Relaxed structures: Pn-3m Cu2O(111) on R-3m Ba3V2O8(0001)

1 cell of Cu2O(111) on 1 of Ba3V2O8(0001), with [1-10] along [1-210]; the film is strained by −4.1% and −4.1% in the plane and +6.9% along its normal. The learned potential PET-MAD placed the film on the substrate, for up to three pairs of terminations. DFT then relaxed up to 6 Å on each side of the interface, with the rest of the substrate held and the rest of the film rigid, and the same atoms of each slab alone.

The interface (9 Ba, 36 Cu, 42 O and 6 V atoms), relaxed in r2SCAN+rVV10:
93
Lattice="5.7508 0 0 -2.8754 4.9803 0 0 0 57.6" pbc="T T F"
Ba -2.87 4.979 6.983
O 2.853 0.064 7.432
O 4.268 2.442 7.442
O 1.503 2.477 7.446
V 2.876 1.658 8.033
O 2.874 4.974 9.45
Ba 0.001 3.327 9.523
O 2.877 1.642 9.745
V 0 0 11.16
O 0 1.615 11.727
O -1.476 4.173 11.727
O 1.476 4.173 11.727
Ba 2.875 1.66 12.301
Ba 0 3.32 13.933
O 1.399 0.808 14.507
O 4.352 0.808 14.507
O 2.875 3.365 14.507
V 0 0 15.09
O 0 3.32 16.535
Ba 2.875 1.66 16.665
O 0 0 16.794
V 0 3.32 18.239
O -1.399 2.512 18.822
O 1.399 2.512 18.822
O 0 4.936 18.822
Ba 0 0 19.397
Ba 2.875 1.66 21.028
O 0 1.705 21.602
O -1.399 4.128 21.602
O 1.399 4.128 21.602
V 0 3.32 22.169
Ba 0.124 0.117 23.782
O -0.06 3.25 23.846
O 2.54 1.417 23.926
V 3.022 1.757 25.548
O 4.525 1.046 25.83
O 3.142 3.424 25.766
Ba 0.208 3.463 26.374
O 1.885 1.131 26.753
O -1.141 2.801 28.392
Cu 1.816 1.127 28.656
Cu 4.576 1.164 29.128
Cu 3.172 3.585 29.122
Cu 0.151 3.565 29.445
O 1.719 4.45 29.766
O 1.695 1.122 30.594
Cu 0.27 1.93 31.496
Cu 3.112 1.941 31.483
Cu -1.195 4.469 31.503
Cu 1.725 4.458 31.591
O -1.189 2.779 32.301
O 1.692 4.445 33.409
Cu 0.257 0.293 34.147
Cu 3.129 0.295 34.148
Cu -1.185 2.784 34.15
Cu 1.694 2.786 34.15
O 1.692 1.125 34.921
O -1.183 2.785 35.995
Cu 1.691 1.124 36.767
Cu 4.569 1.125 36.767
Cu 0.257 3.614 36.764
Cu 3.129 3.616 36.765
O 1.692 4.445 37.538
O 1.692 1.125 38.612
Cu 0.254 1.955 39.382
Cu 3.132 1.954 39.381
Cu -1.182 4.446 39.385
Cu 1.691 4.444 39.384
O -1.183 2.785 40.156
O 1.692 4.445 41.229
Cu 0.257 0.293 41.998
Cu 3.129 0.295 42
Cu -1.185 2.784 42.001
Cu 1.694 2.786 42.002
O 1.692 1.125 42.773
O -1.183 2.785 43.846
Cu 1.691 1.124 44.618
Cu 4.569 1.125 44.619
Cu 0.257 3.614 44.615
Cu 3.129 3.616 44.617
O 1.692 4.445 45.39
O 1.689 1.124 46.437
Cu 0.239 1.958 47.169
Cu 3.139 1.958 47.169
Cu -1.187 4.432 47.17
Cu 1.695 4.44 47.243
O -1.187 2.784 47.939
O 1.688 4.439 49.095
Cu 0.294 0.316 49.784
Cu 3.081 0.317 49.783
Cu 1.69 2.729 49.787
Cu -1.179 2.775 49.829
O 1.688 1.119 50.601

The strained slab of Pn-3m Cu2O(111) alone (36 Cu and 18 O atoms), relaxed in r2SCAN+rVV10:
54
Lattice="5.7508 0 0 -2.8754 4.9803 0 0 0 35.84" pbc="T T F"
O -1.37 2.553 6.696
Cu 4.459 0.947 7.507
Cu -0.012 3.416 7.513
Cu 2.992 3.382 7.487
Cu 1.283 0.526 7.608
O 1.507 4.22 8.182
O 1.707 1.178 9.332
Cu 1.633 4.393 10.036
Cu 0.259 1.954 10.125
Cu 3.149 1.972 10.1
Cu -1.184 4.516 10.149
O -1.175 2.824 10.85
O 1.697 4.467 11.888
Cu 0.26 0.314 12.674
Cu 3.133 0.316 12.676
Cu -1.181 2.805 12.677
Cu 1.697 2.806 12.678
O 1.696 1.145 13.449
O -1.179 2.806 14.522
Cu 1.694 1.144 15.294
Cu 4.573 1.146 15.295
Cu 0.26 3.634 15.291
Cu 3.133 3.636 15.293
O 1.696 4.465 16.066
O 1.696 1.145 17.139
Cu 0.258 1.976 17.91
Cu 3.135 1.974 17.909
Cu -1.178 4.466 17.912
Cu 1.694 4.465 17.911
O -1.179 2.805 18.683
O 1.696 4.466 19.756
Cu 0.26 0.314 20.526
Cu 3.133 0.316 20.527
Cu -1.181 2.805 20.529
Cu 1.697 2.806 20.529
O 1.696 1.145 21.3
O -1.179 2.806 22.374
Cu 1.694 1.144 23.146
Cu 4.573 1.146 23.146
Cu 0.26 3.634 23.143
Cu 3.133 3.636 23.144
O 1.696 4.465 23.917
O 1.693 1.145 24.965
Cu 0.243 1.978 25.696
Cu 3.142 1.978 25.696
Cu -1.183 4.453 25.698
Cu 1.699 4.461 25.77
O -1.183 2.805 26.466
O 1.692 4.46 27.623
Cu 0.298 0.337 28.312
Cu 3.085 0.337 28.31
Cu 1.694 2.75 28.314
Cu -1.175 2.795 28.356
O 1.692 1.139 29.129
